Relaxed structures: In0.125Ga0.875Sb/In0.0625Al0.4375Ga0.5As0.375Sb0.625 on InAs(001)

Each layer is strained to the substrate's lattice, and an alloy is one quasirandom cell.

Bulk In0.0625Al0.4375Ga0.5As0.375Sb0.625, strained in its (001) plane (7 Al, 6 As, 8 Ga, 1 In and 10 Sb atoms), relaxed in r2SCAN+rVV10:
32
Lattice="8.6069 0 0 0 8.6069 0 0 0 11.754" pbc="T T T"
Ga 4.215 4.318 0.648
In 0.099 4.406 0.696
Al 8.51 8.5 0.721
Al 4.374 8.591 0.651
Sb 2.157 8.579 2.133
As 6.429 8.584 2.104
As 2.263 4.328 2.187
Sb 6.357 4.308 2.207
Al 6.446 2.004 3.583
Al 2.175 2.248 3.555
Ga 2.191 6.371 3.598
Al 6.434 6.588 3.597
Sb 0.025 2.136 5.119
Sb 4.291 2.122 5.147
Sb 0.029 6.466 5.121
Sb 4.292 6.483 5.144
Ga 4.32 4.319 6.62
Ga 8.596 4.302 6.639
Al 0.138 8.606 6.73
Ga 4.184 8.589 6.699
Sb 6.421 8.598 8.127
Sb 2.171 4.315 8.153
Sb 6.44 4.324 8.161
As 2.191 8.595 8.161
Ga 2.258 2.043 9.564
Ga 2.177 6.566 9.628
Al 6.313 2.152 9.653
Ga 6.426 6.47 9.688
Sb 0.012 2.055 10.969
As 4.29 6.469 11.045
As 0.005 6.568 10.954
As 4.268 2.136 11.064

A superlattice of the two layers (12 Al, 8 As, 30 Ga, 6 In and 40 Sb atoms), relaxed in r2SCAN:
96
Lattice="8.6069 0 0 0 8.6069 0 0 0 36.3328" pbc="T T T"
Ga 4.313 4.304 0.821
Ga 8.603 4.319 0.782
In 0.062 8.585 0.766
Ga 4.244 8.599 0.862
Sb 6.469 4.382 2.314
Sb 6.392 8.508 2.344
Sb 2.146 4.297 2.355
Sb 2.215 0.004 2.502
In 6.462 2.147 3.939
Ga 6.447 6.44 3.942
Ga 2.164 2.187 3.965
Ga 2.162 6.417 3.952
Sb 4.307 6.436 5.489
Sb 8.606 6.449 5.476
Sb 0.087 2.149 5.565
Sb 4.232 2.157 5.568
Ga 0.01 4.319 7.043
Ga 4.297 4.315 7.039
Ga 0.016 8.582 7.048
Ga 4.29 8.583 7.045
Sb 6.445 4.304 8.546
Sb 2.165 4.317 8.561
Sb 2.154 8.591 8.591
Sb 6.455 8.604 8.573
Ga 2.166 2.167 10.089
Ga 6.44 2.171 10.092
Ga 2.167 6.438 10.092
Ga 6.438 6.434 10.094
Sb 0.002 2.233 11.592
Sb 4.3 2.162 11.649
Sb 0.012 6.377 11.572
Sb 4.287 6.447 11.634
Ga 0.035 4.319 13.191
Ga 4.27 4.316 13.189
In 0.004 8.597 13.218
Ga 4.296 8.597 13.151
Sb 6.452 4.387 14.652
Sb 2.27 0.007 14.808
Sb 2.156 4.307 14.791
Sb 6.332 8.526 14.775
Ga 2.202 2.142 16.335
In 6.413 2.2 16.335
Ga 6.401 6.41 16.315
Ga 2.188 6.475 16.33
Sb 8.589 6.534 17.779
Sb 0.09 2.071 17.876
Sb 4.301 6.426 17.922
Sb 4.218 2.186 18.019
In 0.09 4.332 19.462
Ga 4.203 4.332 19.528
Al 4.39 8.587 19.479
Al 8.516 8.582 19.452
As 6.464 0.002 20.886
Sb 2.142 8.577 20.912
As 2.226 4.33 21.003
Sb 6.378 4.303 21.02
Al 2.168 2.243 22.345
Al 6.452 2.008 22.385
Ga 2.163 6.376 22.386
Al 6.467 6.599 22.37
Sb 0.027 2.135 23.908
Sb 4.288 2.12 23.922
Sb 0.026 6.473 23.92
Sb 4.298 6.491 23.886
Ga 4.32 4.331 25.373
Ga 8.593 4.302 25.415
Al 0.137 0.004 25.505
Ga 4.184 8.583 25.459
Sb 2.172 4.318 26.91
Sb 6.435 4.326 26.92
As 2.19 8.594 26.912
Sb 6.422 8.599 26.879
Ga 2.255 2.039 28.307
Al 6.314 2.149 28.396
Ga 6.427 6.476 28.434
Ga 2.173 6.572 28.373
Sb 0.011 2.05 29.713
As 0.006 6.571 29.701
As 4.266 2.126 29.783
As 4.285 6.479 29.769
Ga 4.208 4.314 31.079
Al 4.372 8.593 31.13
In 0.105 4.405 31.186
Al 8.507 8.499 31.222
As 2.296 4.318 32.637
Sb 6.324 4.308 32.629
Sb 2.166 8.587 32.618
As 6.416 8.579 32.592
Al 6.418 2.033 34.021
Al 2.205 2.261 34.029
Ga 2.238 6.357 34.039
Al 6.396 6.554 34.047
Sb 0.005 2.242 35.498
Sb 0.032 6.358 35.461
Sb 4.31 2.128 35.645
Sb 4.291 6.47 35.657
